Relaxed structures: Pnnm FeAs2(001) on Pnma LaYO3(110)

2 cells of FeAs2(001) on 1 of LaYO3(110), with [010] along [001]; the film is strained by −0.4% and −1.4% in the plane and +0.4% along its normal. The learned potential PET-MAD placed the film on the substrate, for up to three pairs of terminations. DFT then relaxed up to 6 Å on each side of the interface, with the rest of the substrate held and the rest of the film rigid, and the same atoms of each slab alone.

The interface (64 As, 32 Fe, 16 La, 48 O and 16 Y atoms), relaxed in r2SCAN+rVV10:
176
Lattice="5.8676 0 0 0 10.437 0 0 0 56" pbc="T T F"
La 0.001 0.406 6.675
O 0.98 8.805 6.998
O 3.73 0.076 7.082
O 5.114 2.582 7.361
Y 3.115 2.029 8.053
Y 0.057 7.206 8.09
O 1.216 0.8 8.603
La 2.731 9.196 8.834
O 2.197 3.803 8.941
O 4.95 5.612 9.253
O 1.75 7.033 9.315
La 0.004 3.44 9.406
O 5.052 8.65 9.423
O 4.035 1.315 9.84
Y 2.986 5.399 10.305
Y 5.862 0.146 10.47
O 1.8 9.455 11.026
O 0.74 2.078 11.378
La 0.102 7.219 11.432
O 4.045 3.841 11.599
O 1.202 5.166 11.734
La 3.013 1.761 11.921
O 3.699 6.891 11.943
O 4.741 10.002 12.259
Y 0 3.62 12.876
Y 2.934 8.839 12.876
O 1.126 7.676 13.493
O 2.17 0.339 13.815
La 2.841 5.522 13.865
O 4.741 2.061 14.046
O 1.808 3.412 14.175
O 5.104 5.134 14.407
La 5.774 10.388 14.357
O 4.06 8.234 14.729
Y 2.934 1.853 15.346
Y 0 7.071 15.346
O 1.808 5.908 15.963
La 0.093 3.754 16.335
O 0.764 9.008 16.285
O 4.06 0.294 16.516
O 1.126 1.644 16.645
La 3.027 8.621 16.826
O 3.697 3.366 16.877
O 4.741 6.466 17.199
Y 0 0.085 17.816
Y 2.934 5.303 17.816
O 1.126 4.141 18.432
La 2.841 1.986 18.805
O 2.17 7.24 18.755
O 4.741 8.963 18.986
O 1.808 10.313 19.115
O 5.104 1.599 19.346
La 5.774 6.853 19.296
O 4.06 4.698 19.669
Y 0 3.536 20.286
Y 2.934 8.754 20.286
O 1.655 2.219 20.965
La 0.076 0.115 21.345
O 0.794 5.459 21.256
O 4.154 7.263 21.448
O 1.108 8.535 21.461
O 3.638 10.335 21.744
La 3.099 5.208 21.793
O 4.635 3.107 22.095
Y 2.954 1.838 22.675
Y 0.115 7.001 22.829
La 3.055 8.961 23.714
O 2.085 6.828 23.844
O 5.361 8.879 23.778
O 1.597 0.542 23.947
O 2.201 3.709 23.877
O 4.695 5.513 23.892
La 5.691 3.383 24.244
O 4.402 1.286 24.317
Y 2.946 5.323 25.189
Y 5.769 10.303 25.328
O 3.742 9.639 26.025
La 2.834 1.543 26.097
O 4.064 3.64 26.062
O 0.482 2.013 26.172
As 1.638 4.741 27.66
Fe 3.827 9.058 27.787
As 0.165 2.751 27.875
Fe 3.918 3.786 27.893
As 0.015 8.004 27.913
As 1.574 9.861 27.853
As 3.005 7.362 29.199
As 4.629 0.23 29.253
As 3.008 2.172 29.274
As 4.617 5.441 29.275
Fe 0.874 6.375 29.28
Fe 0.891 1.168 29.373
Fe 3.829 3.782 30.748
As 1.697 4.721 30.706
As 0.087 8.064 30.749
Fe 3.823 8.992 30.718
As 1.702 9.93 30.734
As 0.096 2.842 30.764
As 4.633 0.229 32.167
Fe 0.896 1.166 32.183
As 3.026 2.102 32.177
As 4.633 5.455 32.169
Fe 0.893 6.391 32.16
As 3.024 7.321 32.154
As 0.093 2.844 33.603
Fe 3.829 3.776 33.602
As 1.698 4.709 33.6
As 0.093 8.062 33.603
Fe 3.829 8.994 33.602
As 1.698 9.927 33.6
As 4.631 0.229 35.038
Fe 0.896 1.165 35.038
As 3.025 2.103 35.04
As 4.631 5.448 35.038
Fe 0.896 6.384 35.038
As 3.025 7.322 35.04
As 0.093 2.844 36.477
Fe 3.829 3.776 36.477
As 1.698 4.709 36.475
As 0.093 8.062 36.477
Fe 3.829 8.994 36.477
As 1.698 9.927 36.475
As 4.631 0.229 37.913
Fe 0.896 1.165 37.913
As 3.025 2.103 37.914
As 4.631 5.448 37.913
Fe 0.896 6.384 37.913
As 3.025 7.322 37.914
As 1.698 4.709 39.349
As 1.698 9.927 39.349
As 0.093 2.844 39.352
Fe 3.829 3.776 39.351
As 0.093 8.062 39.352
Fe 3.829 8.994 39.351
As 4.631 0.229 40.788
Fe 0.896 1.165 40.788
As 3.025 2.103 40.789
As 4.631 5.448 40.788
Fe 0.896 6.384 40.788
As 3.025 7.322 40.789
As 0.093 2.844 42.227
Fe 3.829 3.776 42.226
As 1.698 4.709 42.224
As 0.093 8.062 42.227
Fe 3.829 8.994 42.226
As 1.698 9.927 42.224
As 4.631 0.229 43.662
Fe 0.896 1.165 43.663
As 3.025 2.103 43.664
As 4.631 5.448 43.662
Fe 0.896 6.384 43.663
As 3.025 7.322 43.664
As 0.095 2.84 45.101
Fe 3.83 3.776 45.089
As 1.698 4.717 45.098
As 0.095 8.059 45.101
Fe 3.83 8.994 45.089
As 1.698 9.935 45.098
As 4.637 0.233 46.529
Fe 0.896 1.167 46.499
As 3.022 2.099 46.531
As 4.637 5.452 46.529
Fe 0.896 6.385 46.499
As 3.022 7.317 46.531
As 0.087 2.851 48.002
Fe 3.833 3.776 47.983
As 1.711 4.71 48
As 0.087 8.069 48.002
Fe 3.833 8.995 47.983
As 1.711 9.928 48
Fe 0.896 1.167 49.236
Fe 0.896 6.386 49.236
As 4.696 0.256 49.367
As 2.965 2.077 49.376
As 4.696 5.475 49.367
As 2.965 7.295 49.376

The strained slab of Pnnm FeAs2(001) alone (64 As and 32 Fe atoms), relaxed in r2SCAN+rVV10:
96
Lattice="5.8676 0 0 0 10.437 0 0 0 34.56" pbc="T T F"
As 0.026 2.854 6.527
As 1.756 4.685 6.527
As 0.026 8.072 6.527
As 1.756 9.904 6.528
Fe 3.825 3.769 6.616
Fe 3.825 8.988 6.616
As 4.636 0.212 7.911
Fe 0.891 1.16 7.929
As 3.014 2.108 7.911
As 4.636 5.431 7.911
Fe 0.891 6.378 7.929
As 3.014 7.326 7.911
As 0.085 2.835 9.375
Fe 3.825 3.769 9.396
As 1.698 4.704 9.375
As 0.085 8.054 9.375
Fe 3.825 8.988 9.396
As 1.698 9.923 9.375
As 4.631 0.226 10.813
Fe 0.891 1.161 10.809
As 3.02 2.094 10.814
As 4.631 5.445 10.813
Fe 0.891 6.379 10.809
As 3.02 7.313 10.814
As 0.089 2.838 12.25
Fe 3.825 3.769 12.249
As 1.694 4.703 12.247
As 0.089 8.056 12.25
Fe 3.825 8.988 12.249
As 1.694 9.921 12.247
As 4.627 0.223 13.685
Fe 0.892 1.159 13.685
As 3.021 2.097 13.687
As 4.627 5.441 13.685
Fe 0.892 6.378 13.685
As 3.021 7.316 13.687
As 0.089 2.838 15.125
Fe 3.825 3.769 15.124
As 1.694 4.703 15.122
As 0.089 8.056 15.125
Fe 3.825 8.988 15.124
As 1.694 9.921 15.122
As 4.627 0.223 16.56
Fe 0.892 1.159 16.56
As 3.021 2.097 16.562
As 4.627 5.441 16.56
Fe 0.892 6.378 16.56
As 3.021 7.316 16.562
As 0.089 2.838 18
Fe 3.825 3.769 17.999
As 1.694 4.703 17.997
As 0.089 8.056 18
Fe 3.825 8.988 17.999
As 1.694 9.921 17.997
As 4.627 0.223 19.435
Fe 0.892 1.159 19.435
As 3.021 2.097 19.437
As 4.627 5.441 19.435
Fe 0.892 6.378 19.435
As 3.021 7.316 19.437
As 0.089 2.838 20.875
Fe 3.825 3.769 20.874
As 1.694 4.703 20.872
As 0.089 8.056 20.875
Fe 3.825 8.988 20.874
As 1.694 9.921 20.872
As 4.627 0.223 22.31
Fe 0.892 1.159 22.31
As 3.021 2.097 22.312
As 4.627 5.441 22.31
Fe 0.892 6.378 22.31
As 3.021 7.316 22.312
As 0.092 2.834 23.749
Fe 3.826 3.769 23.737
As 1.694 4.711 23.745
As 0.092 8.052 23.749
Fe 3.826 8.988 23.737
As 1.694 9.929 23.745
Fe 0.892 1.161 25.146
Fe 0.892 6.379 25.146
As 4.634 0.227 25.177
As 3.018 2.093 25.179
As 4.634 5.445 25.177
As 3.018 7.311 25.179
As 0.083 2.845 26.649
Fe 3.829 3.77 26.63
As 1.707 4.704 26.647
As 0.083 8.063 26.649
Fe 3.829 8.988 26.63
As 1.707 9.922 26.647
Fe 0.892 1.161 27.883
Fe 0.892 6.38 27.883
As 4.692 0.25 28.015
As 2.961 2.07 28.023
As 4.692 5.468 28.015
As 2.961 7.289 28.023
